Relaxed crystal structures

BaYFe2O5 (Pmma), relaxed in r2SCAN:
{"group": "Pmma", "cell": {"a": 7.815, "b": 3.908, "c": 7.519}, "sites": [["Ba", "2a", 0, 0, 0], ["Y", "2c", 0, 0, 0.5], ["Fe", "2f", 0.25, 0.5, 0.2677], ["Fe", "2f", 0.25, 0.5, 0.7218], ["O", "2e", 0.25, 0, 0.3128], ["O", "2e", 0.25, 0, 0.6886], ["O", "2f", 0.25, 0.5, 0.0072], ["O", "4j", 0.0009, 0.5, 0.3122]]}

Fe3O4 (I41md), relaxed in r2SCAN:
{"group": "I4_1md", "cell": {"a": 5.937, "c": 8.316}, "sites": [["Fe", "4a", 0, 0, 0], ["Fe", "8b", 0, 0.2351, 0.6151], ["O", "8b", 0, 0.237, 0.3765], ["O", "8b", 0, 0.2472, 0.8583]]}

Fe2O3 (P-1), relaxed in r2SCAN:
{"group": "P-1", "cell": {"a": 5.837, "b": 5.073, "c": 7.836, "alpha": 78.88, "beta": 79.83, "gamma": 73.08}, "sites": [["Fe", "1a", 0, 0, 0], ["Fe", "1d", 0.5, 0, 0], ["Fe", "2i", 0.8443, 0.4744, 0.1789], ["Fe", "2i", 0.6727, 0.9953, 0.3521], ["Fe", "2i", 0.2591, 0.6214, 0.3728], ["O", "2i", 0.1629, 0.256, 0.0596], ["O", "2i", 0.6833, 0.214, 0.1008], ["O", "2i", 0.9951, 0.7474, 0.2469], ["O", "2i", 0.5191, 0.7568, 0.2359], ["O", "2i", 0.8222, 0.2611, 0.4097], ["O", "2i", 0.3536, 0.2396, 0.4265]]}

Fe5O8 (C2/m), relaxed in r2SCAN:
{"group": "C2/m", "cell": {"a": 10.179, "b": 5.778, "c": 5.085, "beta": 112.06}, "sites": [["Fe", "2b", 0, 0.5, 0], ["Fe", "4h", 0, 0.241, 0.5], ["Fe", "4i", 0.1817, 0, 0.1339], ["O", "4i", 0.1203, 0.5, 0.7455], ["O", "4i", 0.116, 0, 0.7451], ["O", "8j", 0.1071, 0.2661, 0.2422]]}

Fe5O8 (C2/m), relaxed in r2SCAN+U:
{"group": "C2/m", "cell": {"a": 10.231, "b": 5.844, "c": 5.12, "beta": 112.39}, "sites": [["Fe", "2b", 0, 0.5, 0], ["Fe", "4h", 0, 0.241, 0.5], ["Fe", "4i", 0.1821, 0, 0.1358], ["O", "4i", 0.1184, 0.5, 0.7465], ["O", "4i", 0.1159, 0, 0.7447], ["O", "8j", 0.1078, 0.2659, 0.2448]]}

Fe5O8 (C2/m), relaxed in r2SCAN:
{"group": "C2/m", "cell": {"a": 9.519, "b": 5.724, "c": 5.011, "beta": 96.39}, "sites": [["Fe", "2b", 0, 0.5, 0], ["Fe", "4h", 0, 0.2441, 0.5], ["Fe", "4i", 0.2066, 0, 0.0682], ["O", "4i", 0.0977, 0.5, 0.3237], ["O", "4i", 0.1116, 0, 0.3631], ["O", "8j", 0.1256, 0.2736, 0.8602]]}

Fe5O8 (P-1), relaxed in r2SCAN:
{"group": "P-1", "cell": {"a": 5.772, "b": 4.958, "c": 5.421, "alpha": 63.15, "beta": 71.95, "gamma": 88.07}, "sites": [["Fe", "1d", 0.5, 0, 0], ["Fe", "2i", 0.256, 0.5397, 0.935], ["Fe", "2i", 0.8728, 0.7795, 0.44], ["O", "2i", 0.4258, 0.2112, 0.2249], ["O", "2i", 0.9485, 0.2134, 0.2604], ["O", "2i", 0.1817, 0.6728, 0.2479], ["O", "2i", 0.6738, 0.7409, 0.2287]]}
